Relaxed structures: Ti4ZnGa11

The amount of Hf in Ti4ZnGa11 was varied, by putting it in place of one Ti atom (site 2 of 4) in cells of 32 and 16 atoms. In each cell the atoms and the lattice relaxed.

Ti4ZnGa11 (P4mm), relaxed in PBEsol (our DFT code):
{"group": "P4mm", "cell": {"a": 3.817, "c": 16.561}, "sites": [["Ga", "1a", 0, 0, 0.7375], ["Ga", "1b", 0.5, 0.5, 0.2466], ["Ga", "1b", 0.5, 0.5, 0.9932], ["Ga", "2c", 0, 0.5, 0.1179], ["Ga", "2c", 0, 0.5, 0.3722], ["Ga", "2c", 0, 0.5, 0.6133], ["Ga", "2c", 0, 0.5, 0.8657], ["Ti", "1a", 0, 0, 0.2346], ["Ti", "1a", 0, 0, 0.9989], ["Ti", "1b", 0.5, 0.5, 0.4989], ["Ti", "1b", 0.5, 0.5, 0.7333], ["Zn", "1a", 0, 0, 0.4937]]}

Ti4ZnGa11 (P4mm), relaxed in LDA (GPAW):
{"group": "P4mm", "cell": {"a": 3.782, "c": 16.411}, "sites": [["Ga", "1a", 0, 0, 0.7377], ["Ga", "1b", 0.5, 0.5, 0.2469], ["Ga", "1b", 0.5, 0.5, 0.9929], ["Ga", "2c", 0, 0.5, 0.118], ["Ga", "2c", 0, 0.5, 0.3727], ["Ga", "2c", 0, 0.5, 0.6129], ["Ga", "2c", 0, 0.5, 0.8655], ["Ti", "1a", 0, 0, 0.2345], ["Ti", "1a", 0, 0, 0.9991], ["Ti", "1b", 0.5, 0.5, 0.499], ["Ti", "1b", 0.5, 0.5, 0.7329], ["Zn", "1a", 0, 0, 0.4936]]}

Ti4ZnGa11 (P4mm), relaxed in r2SCAN+SOC (our DFT code):
{"group": "P4mm", "cell": {"a": 3.835, "c": 16.641}, "sites": [["Ga", "1a", 0, 0, 0.7372], ["Ga", "1b", 0.5, 0.5, 0.2465], ["Ga", "1b", 0.5, 0.5, 0.9936], ["Ga", "2c", 0, 0.5, 0.1179], ["Ga", "2c", 0, 0.5, 0.3722], ["Ga", "2c", 0, 0.5, 0.6131], ["Ga", "2c", 0, 0.5, 0.8657], ["Ti", "1a", 0, 0, 0.2346], ["Ti", "1a", 0, 0, 0.999], ["Ti", "1b", 0.5, 0.5, 0.499], ["Ti", "1b", 0.5, 0.5, 0.7333], ["Zn", "1a", 0, 0, 0.4936]]}

Ti4ZnGa11 (P4mm), relaxed in HSE06 (our DFT code):
{"group": "P4mm", "cell": {"a": 3.846, "c": 16.672}, "sites": [["Ga", "1a", 0, 0, 0.7372], ["Ga", "1b", 0.5, 0.5, 0.2463], ["Ga", "1b", 0.5, 0.5, 0.9935], ["Ga", "2c", 0, 0.5, 0.1179], ["Ga", "2c", 0, 0.5, 0.3722], ["Ga", "2c", 0, 0.5, 0.6132], ["Ga", "2c", 0, 0.5, 0.8658], ["Ti", "1a", 0, 0, 0.234], ["Ti", "1a", 0, 0, 0.9995], ["Ti", "1b", 0.5, 0.5, 0.4993], ["Ti", "1b", 0.5, 0.5, 0.7334], ["Zn", "1a", 0, 0, 0.4933]]}

Hf substituting for Ti (site 2 of 4) in Ti4ZnGa11 (P4mm), 12.5% Hf, relaxed in r2SCAN (our DFT code):
{"group": "I4mm", "cell": {"a": 5.439, "c": 33.503}, "sites": [["Ga", "2a", 0, 0, 0.3688], ["Ga", "2a", 0, 0, 0.8687], ["Ga", "4b", 0, 0.5, 0.1234], ["Ga", "4b", 0, 0.5, 0.496], ["Ga", "8c", 0.2476, 0.2476, 0.5575], ["Ga", "8c", 0.2488, 0.2488, 0.6874], ["Ga", "8c", 0.2498, 0.2498, 0.307], ["Ga", "8c", 0.2499, 0.2499, 0.9324], ["Hf", "2a", 0, 0, 0.118], ["Ti", "2a", 0, 0, 0.4984], ["Ti", "2a", 0, 0, 0.6174], ["Ti", "2a", 0, 0, 0.9987], ["Ti", "4b", 0, 0.5, 0.2503], ["Ti", "4b", 0, 0.5, 0.3664], ["Zn", "2a", 0, 0, 0.2477], ["Zn", "2a", 0, 0, 0.748]]}

Hf substituting for Ti (site 2 of 4) in Ti4ZnGa11 (P4mm), 12.5% Hf, relaxed in PBEsol (our DFT code):
{"group": "I4mm", "cell": {"a": 5.412, "c": 33.341}, "sites": [["Ga", "2a", 0, 0, 0.3689], ["Ga", "2a", 0, 0, 0.8688], ["Ga", "4b", 0, 0.5, 0.1234], ["Ga", "4b", 0, 0.5, 0.4959], ["Ga", "8c", 0.2476, 0.2476, 0.5576], ["Ga", "8c", 0.2488, 0.2488, 0.6874], ["Ga", "8c", 0.2498, 0.2498, 0.307], ["Ga", "8c", 0.2499, 0.2499, 0.9323], ["Hf", "2a", 0, 0, 0.1181], ["Ti", "2a", 0, 0, 0.4983], ["Ti", "2a", 0, 0, 0.6175], ["Ti", "2a", 0, 0, 0.9987], ["Ti", "4b", 0, 0.5, 0.2503], ["Ti", "4b", 0, 0.5, 0.3664], ["Zn", "2a", 0, 0, 0.2476], ["Zn", "2a", 0, 0, 0.7479]]}

Hf substituting for Ti (site 2 of 4) in Ti4ZnGa11 (P4mm), 12.5% Hf, relaxed in r2SCAN+SOC (our DFT code):
{"group": "I4mm", "cell": {"a": 5.438, "c": 33.5}, "sites": [["Ga", "2a", 0, 0, 0.3688], ["Ga", "2a", 0, 0, 0.8686], ["Ga", "4b", 0, 0.5, 0.1234], ["Ga", "4b", 0, 0.5, 0.496], ["Ga", "8c", 0.2476, 0.2476, 0.5575], ["Ga", "8c", 0.2488, 0.2488, 0.6874], ["Ga", "8c", 0.2498, 0.2498, 0.307], ["Ga", "8c", 0.2499, 0.2499, 0.9324], ["Hf", "2a", 0, 0, 0.118], ["Ti", "2a", 0, 0, 0.4984], ["Ti", "2a", 0, 0, 0.6174], ["Ti", "2a", 0, 0, 0.9987], ["Ti", "4b", 0, 0.5, 0.2503], ["Ti", "4b", 0, 0.5, 0.3665], ["Zn", "2a", 0, 0, 0.2477], ["Zn", "2a", 0, 0, 0.748]]}

Hf substituting for Ti (site 2 of 4) in Ti4ZnGa11 (P4mm), 25% Hf, relaxed in r2SCAN (our DFT code):
16
Lattice="3.8616 0 0 0 3.8616 0 0 0 16.7862" pbc="T T T"
Ga 1.931 0 1.891
Ga 0 1.931 1.891
Hf 0 0 3.953
Ga 1.931 1.931 4.165
Ga 1.931 0 6.328
Ga 0 1.931 6.328
Zn 0 0 8.338
Ti 1.931 1.931 8.42
Ga 1.931 0 10.315
Ga 0 1.931 10.315
Ti 1.931 1.931 12.308
Ga 0 0 12.373
Ga 1.931 0 14.503
Ga 0 1.931 14.503
Ga 1.931 1.931 16.624
Ti 0 0 16.718

Hf substituting for Ti (site 2 of 4) in Ti4ZnGa11 (P4mm), 25% Hf, relaxed in PBEsol (our DFT code):
16
Lattice="3.8425 0 0 0 3.8425 0 0 0 16.7068" pbc="T T T"
Ga 1.921 0 1.885
Ga 0 1.921 1.885
Hf 0 0 3.939
Ga 1.921 1.921 4.145
Ga 1.921 0 6.298
Ga 0 1.921 6.298
Zn 0 0 8.298
Ti 1.921 1.921 8.381
Ga 1.921 0 10.267
Ga 0 1.921 10.267
Ti 1.921 1.921 12.246
Ga 0 0 12.319
Ga 1.921 0 14.433
Ga 0 1.921 14.433
Ga 1.921 1.921 16.541
Ti 0 0 16.635

Hf substituting for Ti (site 2 of 4) in Ti4ZnGa11 (P4mm), 25% Hf, relaxed in LDA (GPAW):
16
Lattice="3.8103 0 0 0 3.8103 0 0 0 16.5507" pbc="T T T"
Ga 1.905 0 1.866
Ga 0 1.905 1.866
Hf 0 0 3.901
Ga 1.905 1.905 4.11
Ga 1.905 0 6.248
Ga 0 1.905 6.248
Zn 0 0 8.22
Ti 1.905 1.905 8.305
Ga 1.905 0 10.165
Ga 0 1.905 10.165
Ti 1.905 1.905 12.126
Ga 0 0 12.208
Ga 1.905 0 14.296
Ga 0 1.905 14.296
Ga 1.905 1.905 16.379
Ti 0 0 16.484

Hf substituting for Ti (site 2 of 4) in Ti4ZnGa11 (P4mm), 25% Hf, relaxed in r2SCAN+SOC (our DFT code):
16
Lattice="3.8609 0 0 0 3.8609 0 0 0 16.7862" pbc="T T T"
Ga 1.93 0 1.892
Ga 0 1.93 1.892
Hf 0 0 3.954
Ga 1.93 1.93 4.161
Ga 1.93 0 6.328
Ga 0 1.93 6.328
Zn 0 0 8.338
Ti 1.93 1.93 8.421
Ga 1.93 0 10.314
Ga 0 1.93 10.314
Ti 1.93 1.93 12.306
Ga 0 0 12.374
Ga 1.93 0 14.503
Ga 0 1.93 14.503
Ga 1.93 1.93 16.626
Ti 0 0 16.718

Hf substituting for Ti (site 2 of 4) in Ti4ZnGa11 (P4mm), 25% Hf, relaxed in HSE06 (our DFT code):
16
Lattice="3.8755 0 0 0 3.8755 0 0 0 16.816" pbc="T T T"
Ga 1.938 0 1.889
Ga 0 1.938 1.889
Hf 0 0 3.951
Ga 1.938 1.938 4.168
Ga 1.938 0 6.343
Ga 0 1.938 6.343
Zn 0 0 8.35
Ti 1.938 1.938 8.442
Ga 1.938 0 10.336
Ga 0 1.938 10.336
Ti 1.938 1.938 12.332
Ga 0 0 12.395
Ga 1.938 0 14.53
Ga 0 1.938 14.53
Ga 1.938 1.938 16.646
Ti 0 0 16.757
